Relaxed structures from a DFT study of C at the Σ5 (310)[001] symmetric tilt grain boundary in bcc Mo

They can include metastable forms and reference structures, such as a clean host or a free molecule. Learned potentials proposed many of the starting structures, and made any amorphous part.

A periodic cell (CMo130), relaxed in r2SCAN with the first 15 atoms held:
131
Lattice="7.8769 4.9818 0 -7.8769 4.9818 0 0 0 26.3914" pbc="T T T"
Mo -4.726 4.444 0
Mo -1.575 4.444 0
Mo 1.575 4.444 0
Mo 4.726 4.444 0
Mo 0 9.426 0
Mo -1.998 1.502 1.194
Mo 1.153 1.502 1.194
Mo -3.573 6.484 1.194
Mo -0.422 6.484 1.194
Mo 2.728 6.484 1.194
Mo -1.153 1.502 25.198
Mo 1.998 1.502 25.198
Mo -2.728 6.484 25.198
Mo 0.422 6.484 25.198
Mo 3.573 6.484 25.198
Mo -3.461 3.498 2.11
Mo -0.31 3.498 2.109
Mo 2.84 3.498 2.108
Mo -1.886 8.481 2.11
Mo 1.265 8.479 2.109
Mo -0.326 0.486 3.106
Mo -5.053 5.469 3.105
Mo -1.9 5.468 3.106
Mo 1.25 5.468 3.107
Mo 4.4 5.468 3.106
Mo -1.888 2.495 4.111
Mo 1.263 2.496 4.109
Mo -3.462 7.478 4.11
Mo -0.311 7.478 4.11
Mo 2.838 7.478 4.111
Mo -6.608 4.48 5.092
Mo -3.457 4.479 5.094
Mo -0.307 4.481 5.094
Mo 2.844 4.481 5.092
Mo 5.995 4.481 5.096
Mo -0.304 1.49 6.085
Mo -5.03 6.47 6.082
Mo -1.879 6.469 6.084
Mo 1.27 6.472 6.087
Mo 4.422 6.471 6.084
Mo -5.026 3.489 7.094
Mo -1.876 3.488 7.093
Mo 1.276 3.488 7.091
Mo 4.43 3.488 7.086
Mo -0.299 8.469 7.092
Mo -6.595 5.475 8.079
Mo -3.444 5.477 8.081
Mo -0.294 5.479 8.088
Mo 2.86 5.484 8.084
Mo 6.009 5.48 8.091
Mo -3.434 2.48 9.068
Mo -0.286 2.478 9.068
Mo 2.874 2.488 9.055
Mo -1.857 7.459 9.06
Mo 1.287 7.465 9.07
Mo -5.014 4.485 10.082
Mo -1.862 4.481 10.081
Mo 1.287 4.497 10.057
Mo 4.442 4.502 10.057
Mo -0.299 9.462 10.08
Mo 1.322 1.456 11.017
Mo -3.412 6.449 11.044
Mo -1.84 1.477 11.095
Mo -0.276 6.455 11.089
Mo 2.876 6.468 11.071
Mo -0.286 3.449 12.002
Mo -3.502 3.465 11.988
Mo 2.803 3.5 11.966
Mo -1.956 8.452 11.994
Mo 1.201 8.466 11.992
Mo 0.002 0.602 13.218
C 1.573 2.144 13.194
Mo -1.564 5.493 13.196
Mo 4.722 5.494 13.194
Mo -4.726 5.587 13.174
Mo 1.579 5.616 13.196
Mo -2.769 3.472 14.401
Mo 0.352 3.5 14.429
Mo 3.443 3.454 14.393
Mo -1.221 8.448 14.407
Mo 1.953 8.465 14.403
Mo -1.311 1.47 15.347
Mo -2.884 6.461 15.296
Mo 0.278 6.47 15.321
Mo 3.431 6.458 15.304
Mo 1.832 1.458 15.373
Mo -4.426 4.484 16.313
Mo -1.29 4.506 16.336
Mo 1.864 4.5 16.335
Mo 5.013 4.483 16.311
Mo 0.288 9.47 16.311
Mo -2.868 2.48 17.332
Mo 0.28 2.49 17.336
Mo 3.44 2.481 17.324
Mo -1.29 7.465 17.324
Mo 1.866 7.468 17.323
Mo -6.006 5.477 18.315
Mo -2.856 5.482 18.303
Mo 0.294 5.486 18.311
Mo 3.448 5.481 18.307
Mo 6.597 5.48 18.314
Mo -4.428 3.489 19.3
Mo -1.28 3.49 19.306
Mo 1.874 3.489 19.301
Mo 5.026 3.49 19.3
Mo 0.298 8.472 19.298
Mo 0.302 1.49 20.309
Mo -4.423 6.473 20.308
Mo -1.273 6.472 20.308
Mo 1.879 6.473 20.305
Mo 5.029 6.471 20.308
Mo -5.992 4.48 21.3
Mo -2.841 4.482 21.296
Mo 0.31 4.481 21.3
Mo 3.461 4.482 21.299
Mo 6.611 4.479 21.299
Mo -1.263 2.496 22.283
Mo 1.889 2.497 22.283
Mo -2.837 7.478 22.282
Mo 0.313 7.479 22.281
Mo 3.463 7.478 22.282
Mo 0.326 0.487 23.286
Mo -4.401 5.469 23.287
Mo -1.25 5.469 23.285
Mo 1.901 5.469 23.285
Mo 5.051 5.468 23.286
Mo -2.841 3.498 24.284
Mo 0.31 3.498 24.286
Mo 3.461 3.497 24.285
Mo -1.265 8.48 24.284
Mo 1.885 8.479 24.286

A periodic cell (CMo130), relaxed in r2SCAN with the first 15 atoms held:
131
Lattice="7.8769 4.9818 0 -7.8769 4.9818 0 0 0 26.3914" pbc="T T T"
Mo -4.726 4.444 0
Mo -1.575 4.444 0
Mo 1.575 4.444 0
Mo 4.726 4.444 0
Mo 0 9.426 0
Mo -1.998 1.502 1.194
Mo 1.153 1.502 1.194
Mo -3.573 6.484 1.194
Mo -0.422 6.484 1.194
Mo 2.728 6.484 1.194
Mo -1.153 1.502 25.198
Mo 1.998 1.502 25.198
Mo -2.728 6.484 25.198
Mo 0.422 6.484 25.198
Mo 3.573 6.484 25.198
Mo -3.481 3.478 2.109
Mo -0.33 3.476 2.106
Mo 2.821 3.478 2.107
Mo -1.905 8.46 2.108
Mo 1.245 8.461 2.11
Mo -0.351 0.453 3.104
Mo -5.078 5.436 3.104
Mo -1.928 5.436 3.1
Mo 1.224 5.435 3.104
Mo 4.375 5.435 3.105
Mo -1.927 2.449 4.114
Mo 1.224 2.446 4.113
Mo -3.501 7.431 4.113
Mo -0.351 7.43 4.112
Mo 2.798 7.431 4.112
Mo -6.658 4.421 5.098
Mo -3.506 4.42 5.092
Mo -0.355 4.419 5.088
Mo 2.797 4.421 5.091
Mo 5.948 4.423 5.094
Mo -0.362 1.418 6.09
Mo -5.089 6.4 6.089
Mo -1.934 6.401 6.082
Mo 1.215 6.397 6.087
Mo 4.364 6.399 6.092
Mo -5.094 3.403 7.095
Mo -1.944 3.401 7.098
Mo 1.211 3.402 7.094
Mo 4.361 3.407 7.094
Mo -0.363 8.383 7.09
Mo -6.678 5.386 8.09
Mo -3.524 5.372 8.066
Mo -0.371 5.362 8.061
Mo 2.782 5.38 8.077
Mo 5.929 5.385 8.086
Mo -3.516 2.371 9.084
Mo -0.369 2.373 9.082
Mo 2.781 2.378 9.075
Mo 1.197 7.348 9.072
Mo -1.959 7.363 9.058
Mo -5.147 4.339 10.061
Mo -1.98 4.348 10.091
Mo 1.201 4.338 10.077
Mo 4.359 4.38 10.084
Mo -0.407 9.334 10.079
Mo -3.471 6.34 10.981
Mo -0.391 6.255 10.964
Mo 2.825 6.329 11.03
Mo 1.275 1.336 11.088
Mo -1.884 1.376 11.068
Mo -3.778 3.423 12.075
Mo -0.484 3.409 12.054
Mo 2.72 3.422 12.052
Mo 0.904 8.134 12.081
Mo -2.095 8.344 12.079
C -5.606 4.685 12.316
Mo 0.082 0.553 13.229
Mo -1.458 5.628 13.241
Mo 1.639 5.561 13.232
Mo 4.778 5.575 13.2
Mo -4.392 5.931 13.392
Mo -2.72 3.616 14.396
Mo 0.435 3.567 14.413
Mo -1.15 8.584 14.424
Mo 2.041 8.653 14.38
Mo 3.57 3.653 14.451
Mo -1.217 1.6 15.289
Mo 0.374 6.597 15.293
Mo 3.501 6.626 15.283
Mo 1.948 1.631 15.386
Mo -2.746 6.627 15.389
Mo -4.342 4.622 16.328
Mo -1.197 4.6 16.327
Mo 1.937 4.625 16.344
Mo 5.099 4.629 16.347
Mo 0.386 9.59 16.317
Mo -2.785 2.596 17.322
Mo 0.361 2.588 17.337
Mo -1.199 7.572 17.336
Mo 1.947 7.582 17.308
Mo 3.519 2.601 17.353
Mo -5.937 5.573 18.326
Mo -2.783 5.574 18.328
Mo 0.368 5.579 18.308
Mo 3.514 5.584 18.305
Mo 6.667 5.578 18.311
Mo -4.367 3.572 19.3
Mo -1.218 3.571 19.305
Mo 1.931 3.574 19.311
Mo 5.087 3.576 19.314
Mo 0.361 8.554 19.302
Mo 0.35 1.56 20.313
Mo -4.376 6.542 20.315
Mo -1.224 6.543 20.314
Mo 1.926 6.544 20.306
Mo 5.078 6.545 20.308
Mo -5.953 4.538 21.304
Mo -2.802 4.538 21.304
Mo 0.348 4.54 21.3
Mo 3.499 4.542 21.301
Mo 6.65 4.54 21.301
Mo -1.232 2.543 22.285
Mo 1.919 2.544 22.287
Mo -2.806 7.525 22.287
Mo 0.345 7.526 22.284
Mo 3.495 7.526 22.283
Mo 0.345 0.521 23.285
Mo -4.381 5.503 23.287
Mo -1.23 5.503 23.287
Mo 1.92 5.503 23.285
Mo 5.071 5.503 23.284
Mo -2.83 3.516 24.285
Mo 0.32 3.517 24.284
Mo 3.471 3.517 24.285
Mo -1.255 8.498 24.283
Mo 1.896 8.498 24.285

A periodic cell (CMo130), relaxed in r2SCAN with the first 15 atoms held:
131
Lattice="7.8769 4.9818 0 -7.8769 4.9818 0 0 0 26.3914" pbc="T T T"
Mo -4.726 4.444 0
Mo -1.575 4.444 0
Mo 1.575 4.444 0
Mo 4.726 4.444 0
Mo 0 9.426 0
Mo -1.998 1.502 1.194
Mo 1.153 1.502 1.194
Mo -3.573 6.484 1.194
Mo -0.422 6.484 1.194
Mo 2.728 6.484 1.194
Mo -1.153 1.502 25.198
Mo 1.998 1.502 25.198
Mo -2.728 6.484 25.198
Mo 0.422 6.484 25.198
Mo 3.573 6.484 25.198
Mo -3.465 3.498 2.111
Mo -0.315 3.497 2.106
Mo 2.837 3.497 2.107
Mo -1.889 8.479 2.107
Mo 1.262 8.48 2.108
Mo -0.331 0.486 3.104
Mo -5.057 5.469 3.106
Mo -1.907 5.469 3.104
Mo 1.244 5.469 3.105
Mo 4.395 5.468 3.105
Mo -1.896 2.498 4.109
Mo 1.257 2.495 4.108
Mo -3.471 7.478 4.11
Mo -0.321 7.478 4.109
Mo 2.83 7.479 4.109
Mo -6.62 4.481 5.093
Mo -3.47 4.484 5.098
Mo -0.319 4.48 5.086
Mo 2.833 4.481 5.09
Mo 5.983 4.482 5.091
Mo -0.317 1.489 6.081
Mo -5.042 6.472 6.084
Mo -1.895 6.472 6.081
Mo 1.259 6.472 6.079
Mo 4.409 6.472 6.083
Mo -5.037 3.492 7.091
Mo -1.89 3.49 7.091
Mo 1.262 3.487 7.083
Mo 4.412 3.489 7.091
Mo -0.316 8.473 7.088
Mo -6.615 5.483 8.08
Mo -3.464 5.487 8.105
Mo -0.309 5.473 8.061
Mo 2.845 5.48 8.079
Mo 5.987 5.482 8.082
Mo 1.276 7.477 9.045
Mo -3.46 2.484 9.066
Mo -0.313 2.478 9.052
Mo 2.852 2.478 9.066
Mo -1.889 7.466 9.055
Mo 1.279 4.49 10.042
Mo -5.065 4.496 10.086
Mo -1.883 4.488 10.058
Mo 4.42 4.486 10.074
Mo -0.324 9.47 10.073
Mo 1.247 1.502 11.037
Mo -0.261 6.46 10.978
Mo -1.884 1.501 11.064
Mo 2.863 6.477 11.067
Mo -3.414 6.439 11.153
Mo -0.342 3.485 11.948
Mo -3.564 3.521 11.992
Mo 2.781 3.494 11.978
Mo 1.149 8.418 12.017
Mo -1.961 8.479 11.992
Mo -0.106 0.558 13.183
C -3.147 5.381 13.196
Mo 1.688 5.538 13.209
Mo 4.73 5.57 13.196
Mo -5.117 5.671 13.163
Mo -1.178 5.676 13.228
Mo 0.428 3.435 14.377
Mo -2.735 3.522 14.403
Mo 3.541 3.496 14.401
Mo -1.202 8.475 14.414
Mo 1.923 8.465 14.446
Mo -2.885 6.44 15.239
Mo -1.286 1.498 15.326
Mo 3.462 6.484 15.328
Mo 1.839 1.479 15.413
Mo 0.331 6.485 15.355
Mo -4.418 4.49 16.336
Mo -1.237 4.499 16.307
Mo 1.9 4.491 16.319
Mo 5.034 4.488 16.318
Mo 0.298 9.474 16.35
Mo -2.839 2.485 17.326
Mo 0.301 2.496 17.346
Mo 3.466 2.486 17.336
Mo -1.274 7.463 17.326
Mo 1.89 7.462 17.341
Mo -5.99 5.475 18.333
Mo -2.836 5.488 18.288
Mo 0.316 5.484 18.313
Mo 3.468 5.483 18.311
Mo 6.609 5.482 18.314
Mo -4.411 3.491 19.302
Mo -1.264 3.494 19.302
Mo 1.891 3.493 19.304
Mo 5.04 3.489 19.301
Mo 0.313 8.47 19.309
Mo 0.316 1.492 20.313
Mo -4.407 6.473 20.311
Mo -1.26 6.473 20.308
Mo 1.891 6.473 20.312
Mo 5.042 6.474 20.31
Mo -5.981 4.48 21.306
Mo -2.829 4.484 21.296
Mo 0.321 4.481 21.3
Mo 3.472 4.482 21.301
Mo 6.621 4.482 21.302
Mo -1.253 2.498 22.284
Mo 1.898 2.498 22.284
Mo -2.829 7.479 22.283
Mo 0.32 7.478 22.284
Mo 3.473 7.48 22.284
Mo 0.331 0.487 23.287
Mo -4.395 5.469 23.288
Mo -1.245 5.469 23.287
Mo 1.906 5.469 23.288
Mo 5.057 5.469 23.286
Mo -2.838 3.498 24.284
Mo 0.312 3.498 24.287
Mo 3.464 3.498 24.286
Mo -1.262 8.48 24.286
Mo 1.889 8.479 24.289

A periodic cell (CMo130), relaxed in r2SCAN with the first 15 atoms held:
131
Lattice="7.8769 4.9818 0 -7.8769 4.9818 0 0 0 26.3914" pbc="T T T"
Mo -4.726 4.444 0
Mo -1.575 4.444 0
Mo 1.575 4.444 0
Mo 4.726 4.444 0
Mo 0 9.426 0
Mo -1.998 1.502 1.194
Mo 1.153 1.502 1.194
Mo -3.573 6.484 1.194
Mo -0.422 6.484 1.194
Mo 2.728 6.484 1.194
Mo -1.153 1.502 25.198
Mo 1.998 1.502 25.198
Mo -2.728 6.484 25.198
Mo 0.422 6.484 25.198
Mo 3.573 6.484 25.198
Mo -3.471 3.493 2.11
Mo -0.32 3.493 2.109
Mo 2.831 3.492 2.111
Mo -1.897 8.474 2.11
Mo 1.255 8.473 2.106
Mo -0.34 0.479 3.104
Mo -5.066 5.461 3.107
Mo -1.915 5.46 3.108
Mo 1.237 5.458 3.106
Mo 4.386 5.46 3.105
Mo -1.907 2.484 4.111
Mo 1.244 2.484 4.112
Mo -3.483 7.469 4.117
Mo -0.332 7.464 4.11
Mo 2.821 7.464 4.111
Mo -6.63 4.462 5.084
Mo -3.481 4.467 5.1
Mo -0.333 4.466 5.093
Mo 2.82 4.464 5.097
Mo 5.969 4.463 5.094
Mo -0.336 1.471 6.081
Mo 4.389 6.449 6.09
Mo -5.058 6.454 6.095
Mo -1.911 6.454 6.096
Mo 1.241 6.45 6.085
Mo -5.054 3.463 7.09
Mo -1.914 3.469 7.09
Mo 1.239 3.467 7.091
Mo 4.386 3.471 7.117
Mo -0.335 8.444 7.078
Mo -6.623 5.446 8.046
Mo 2.813 5.449 8.09
Mo -3.479 5.465 8.108
Mo -0.34 5.46 8.078
Mo 5.96 5.455 8.071
Mo -3.483 2.435 9.076
Mo -0.352 2.466 9.05
Mo 2.809 2.459 9.088
Mo -1.899 7.448 9.083
Mo 1.26 7.426 9.063
Mo -0.303 9.441 9.993
Mo -5.028 4.44 10.059
Mo 1.201 4.449 10.063
Mo -1.93 4.475 10.068
Mo 4.348 4.436 10.162
Mo -1.871 1.437 11.038
Mo 1.236 1.364 10.97
Mo -0.29 6.408 11.055
Mo 2.83 6.408 11.089
Mo -3.445 6.518 11.154
Mo -0.551 3.447 12.047
Mo -3.56 3.459 12.008
Mo 1.262 8.44 11.986
Mo -1.625 8.491 11.995
Mo 2.282 3.292 12.167
C 4.259 3.541 12.189
Mo 0.103 0.652 13.198
Mo -4.69 5.484 13.213
Mo 4.814 5.504 13.185
Mo -1.571 5.564 13.216
Mo 1.539 5.62 13.24
Mo -2.739 3.505 14.416
Mo 0.379 3.55 14.431
Mo 3.574 3.505 14.392
Mo -1.098 8.497 14.435
Mo 2 8.49 14.411
Mo -1.246 1.521 15.309
Mo 1.897 1.529 15.296
Mo -2.823 6.496 15.336
Mo 3.492 6.488 15.296
Mo 0.328 6.499 15.351
Mo -4.384 4.522 16.322
Mo -1.239 4.525 16.339
Mo 1.931 4.527 16.314
Mo 5.076 4.522 16.306
Mo 0.35 9.518 16.33
Mo -2.812 2.505 17.323
Mo 0.343 2.517 17.322
Mo 3.49 2.511 17.319
Mo -1.237 7.496 17.339
Mo 1.919 7.493 17.332
Mo -5.961 5.508 18.305
Mo -2.812 5.503 18.31
Mo 0.339 5.505 18.319
Mo 3.494 5.504 18.3
Mo 6.641 5.509 18.308
Mo -4.387 3.509 19.302
Mo -1.238 3.51 19.303
Mo 1.915 3.511 19.297
Mo 5.064 3.51 19.296
Mo 0.339 8.494 19.303
Mo 0.335 1.509 20.305
Mo -4.391 6.49 20.306
Mo -1.239 6.49 20.31
Mo 1.912 6.49 20.309
Mo 5.061 6.489 20.306
Mo -5.966 4.497 21.297
Mo -2.815 4.496 21.298
Mo 0.337 4.494 21.3
Mo 3.488 4.496 21.297
Mo 6.638 4.496 21.298
Mo -1.242 2.508 22.282
Mo 1.909 2.509 22.281
Mo -2.818 7.491 22.281
Mo 0.334 7.49 22.281
Mo 3.485 7.49 22.282
Mo 0.339 0.496 23.284
Mo -4.388 5.477 23.285
Mo -1.236 5.477 23.285
Mo 1.915 5.478 23.284
Mo 5.065 5.478 23.286
Mo -2.832 3.503 24.284
Mo 0.319 3.502 24.284
Mo 3.469 3.502 24.284
Mo -1.257 8.483 24.284
Mo 1.894 8.484 24.284

A periodic cell (CMo130), relaxed in r2SCAN with the first 15 atoms held:
131
Lattice="7.8769 4.9818 0 -7.8769 4.9818 0 0 0 26.3914" pbc="T T T"
Mo -4.726 4.444 0
Mo -1.575 4.444 0
Mo 1.575 4.444 0
Mo 4.726 4.444 0
Mo 0 9.426 0
Mo -1.998 1.502 1.194
Mo 1.153 1.502 1.194
Mo -3.573 6.484 1.194
Mo -0.422 6.484 1.194
Mo 2.728 6.484 1.194
Mo -1.153 1.502 25.198
Mo 1.998 1.502 25.198
Mo -2.728 6.484 25.198
Mo 0.422 6.484 25.198
Mo 3.573 6.484 25.198
Mo -3.462 3.498 2.107
Mo -0.314 3.499 2.108
Mo 2.836 3.498 2.108
Mo -1.892 8.478 2.105
Mo 1.263 8.474 2.087
Mo -0.334 0.487 3.098
Mo -5.056 5.469 3.099
Mo -1.906 5.469 3.106
Mo 1.244 5.468 3.107
Mo 4.393 5.467 3.105
Mo -1.899 2.501 4.109
Mo 1.254 2.499 4.105
Mo -3.469 7.482 4.11
Mo -0.321 7.475 4.104
Mo 2.832 7.477 4.104
Mo -6.619 4.459 5.035
Mo -3.465 4.483 5.088
Mo -0.32 4.487 5.098
Mo 2.835 4.489 5.095
Mo 5.979 4.482 5.087
Mo -0.337 1.507 6.064
Mo -5.024 6.49 6.062
Mo -1.892 6.473 6.091
Mo 1.258 6.466 6.086
Mo 4.409 6.472 6.091
Mo -5.019 3.468 7.075
Mo -1.883 3.499 7.104
Mo 1.262 3.498 7.099
Mo 4.407 3.499 7.102
Mo -0.337 8.448 7.077
Mo -6.614 5.407 7.846
Mo -3.461 5.492 8.092
Mo -0.312 5.476 8.103
Mo 2.845 5.476 8.098
Mo 5.994 5.489 8.087
Mo -3.44 2.504 9.079
Mo -0.264 2.474 9.134
Mo 2.807 2.475 9.121
Mo -1.902 7.485 9.08
Mo 1.266 7.481 9.059
C 1.268 1.087 9.748
Mo -1.916 4.528 10.087
Mo 1.263 4.547 10.113
Mo 4.448 4.538 10.079
Mo -5.082 4.559 10.086
Mo -0.27 9.537 10.083
Mo -1.876 1.522 11.13
Mo -3.435 6.512 11.134
Mo -0.302 6.51 11.072
Mo 2.852 6.526 11.05
Mo 1.329 1.672 11.64
Mo -3.555 3.497 12.002
Mo -0.447 3.587 12.04
Mo 2.848 3.636 12.011
Mo -1.937 8.491 12.004
Mo 1.19 8.452 12.025
Mo 4.707 5.546 13.222
Mo -1.564 5.592 13.232
Mo 1.572 5.631 13.225
Mo -0.068 0.44 13.3
Mo -4.678 5.489 13.268
Mo -2.739 3.487 14.403
Mo 0.406 3.498 14.391
Mo 3.558 3.487 14.422
Mo -1.199 8.418 14.448
Mo 1.972 8.444 14.429
Mo -1.292 1.481 15.344
Mo 1.863 1.476 15.311
Mo -2.86 6.461 15.35
Mo 3.451 6.469 15.344
Mo 0.298 6.462 15.363
Mo -4.409 4.494 16.334
Mo -1.26 4.489 16.33
Mo 1.888 4.49 16.322
Mo 5.037 4.491 16.343
Mo 0.317 9.473 16.343
Mo -2.841 2.486 17.339
Mo 0.311 2.486 17.323
Mo 3.453 2.481 17.338
Mo 1.885 7.465 17.343
Mo -1.271 7.463 17.354
Mo -5.988 5.483 18.315
Mo -2.838 5.48 18.323
Mo 0.315 5.477 18.325
Mo 3.464 5.479 18.321
Mo 6.614 5.482 18.32
Mo -4.412 3.489 19.31
Mo -1.26 3.489 19.308
Mo 1.89 3.489 19.306
Mo 5.04 3.49 19.313
Mo 0.315 8.472 19.314
Mo 0.316 1.491 20.312
Mo -4.41 6.471 20.316
Mo -1.258 6.47 20.32
Mo 1.892 6.47 20.317
Mo 5.042 6.471 20.315
Mo -5.982 4.48 21.305
Mo -2.83 4.479 21.306
Mo 0.322 4.479 21.307
Mo 3.471 4.48 21.307
Mo 6.621 4.48 21.307
Mo -1.254 2.496 22.287
Mo 1.896 2.496 22.287
Mo -2.83 7.477 22.288
Mo 0.322 7.477 22.287
Mo 3.473 7.478 22.287
Mo 0.332 0.486 23.289
Mo -4.395 5.468 23.291
Mo -1.244 5.468 23.291
Mo 1.906 5.468 23.291
Mo 5.057 5.467 23.29
Mo -2.837 3.496 24.289
Mo 0.314 3.497 24.288
Mo 3.464 3.498 24.29
Mo -1.262 8.479 24.289
Mo 1.889 8.478 24.289

A periodic cell (CMo130), relaxed in r2SCAN with the first 15 atoms held:
131
Lattice="7.8769 4.9818 0 -7.8769 4.9818 0 0 0 26.3914" pbc="T T T"
Mo -4.726 4.444 0
Mo -1.575 4.444 0
Mo 1.575 4.444 0
Mo 4.726 4.444 0
Mo 0 9.426 0
Mo -1.998 1.502 1.194
Mo 1.153 1.502 1.194
Mo -3.573 6.484 1.194
Mo -0.422 6.484 1.194
Mo 2.728 6.484 1.194
Mo -1.153 1.502 25.198
Mo 1.998 1.502 25.198
Mo -2.728 6.484 25.198
Mo 0.422 6.484 25.198
Mo 3.573 6.484 25.198
Mo -3.469 3.498 2.109
Mo -0.318 3.497 2.108
Mo 2.834 3.498 2.11
Mo -1.892 8.48 2.109
Mo 1.259 8.48 2.109
Mo -0.336 0.487 3.107
Mo -5.062 5.47 3.107
Mo -1.911 5.47 3.106
Mo 1.24 5.47 3.106
Mo 4.39 5.47 3.106
Mo -1.902 2.498 4.111
Mo 1.25 2.498 4.111
Mo -3.477 7.48 4.111
Mo -0.326 7.48 4.111
Mo 2.824 7.48 4.112
Mo -6.627 4.484 5.093
Mo -3.476 4.484 5.094
Mo -0.325 4.483 5.092
Mo 2.826 4.484 5.094
Mo 5.976 4.484 5.093
Mo -0.328 1.491 6.082
Mo -5.054 6.474 6.086
Mo -1.903 6.475 6.083
Mo 1.249 6.475 6.085
Mo 4.399 6.475 6.086
Mo -5.053 3.494 7.094
Mo -1.903 3.494 7.09
Mo 1.249 3.494 7.09
Mo 4.399 3.493 7.093
Mo -0.328 8.476 7.091
Mo -6.625 5.486 8.086
Mo -3.475 5.485 8.089
Mo -0.322 5.484 8.081
Mo 2.827 5.487 8.085
Mo 5.976 5.486 8.082
Mo -3.475 2.49 9.071
Mo -0.322 2.487 9.056
Mo 2.832 2.49 9.068
Mo -1.899 7.47 9.063
Mo 1.254 7.474 9.069
Mo -5.058 4.503 10.08
Mo -1.908 4.499 10.061
Mo 1.25 4.499 10.064
Mo 4.392 4.501 10.073
Mo -0.336 9.48 10.067
Mo -1.895 1.492 11.061
Mo 1.269 1.493 11.07
Mo -3.464 6.469 11.079
Mo -0.307 6.472 11.053
Mo 2.838 6.483 11.07
Mo -3.556 3.501 12.003
Mo -0.395 3.469 11.959
Mo 2.751 3.495 11.992
Mo -1.981 8.463 11.986
Mo 1.153 8.489 11.995
Mo -0.058 0.579 13.143
Mo -1.534 5.494 13.114
Mo 1.578 5.537 13.166
Mo 4.705 5.54 13.177
Mo -4.764 5.552 13.197
Mo -2.7 3.473 14.388
Mo 0.389 3.537 14.378
Mo 3.56 3.455 14.395
Mo 1.994 8.425 14.37
Mo -1.116 8.502 14.356
C -4.413 6.455 15.19
Mo 1.508 1.432 15.315
Mo -1.365 1.459 15.323
Mo 0.406 6.449 15.329
Mo 3.463 6.444 15.319
Mo -2.462 6.459 15.293
Mo -1.211 4.441 16.35
Mo -4.381 4.521 16.259
Mo 1.898 4.468 16.313
Mo 5.057 4.475 16.31
Mo 0.301 9.405 16.356
Mo 3.459 2.438 17.252
Mo -2.841 2.471 17.33
Mo 1.922 7.452 17.328
Mo 0.284 2.475 17.361
Mo -1.223 7.463 17.367
Mo -5.99 5.469 18.305
Mo -2.812 5.473 18.302
Mo 0.34 5.47 18.325
Mo 3.474 5.455 18.302
Mo 6.608 5.471 18.325
Mo -4.402 3.487 19.281
Mo -1.255 3.484 19.318
Mo 1.906 3.479 19.302
Mo 5.043 3.478 19.299
Mo 0.327 8.462 19.322
Mo 0.323 1.482 20.316
Mo -4.4 6.468 20.285
Mo -1.25 6.464 20.317
Mo 1.904 6.465 20.308
Mo 5.046 6.464 20.31
Mo -5.972 4.475 21.294
Mo -2.826 4.477 21.293
Mo 0.328 4.475 21.305
Mo 3.478 4.472 21.297
Mo 6.628 4.475 21.302
Mo -1.249 2.491 22.286
Mo 1.905 2.49 22.28
Mo -2.825 7.473 22.28
Mo 0.329 7.473 22.287
Mo 3.478 7.476 22.278
Mo 0.336 0.484 23.288
Mo -4.391 5.47 23.282
Mo -1.241 5.465 23.288
Mo 1.912 5.466 23.287
Mo 5.06 5.466 23.289
Mo -2.834 3.497 24.284
Mo 0.318 3.496 24.287
Mo 3.468 3.495 24.285
Mo -1.26 8.477 24.285
Mo 1.893 8.479 24.284
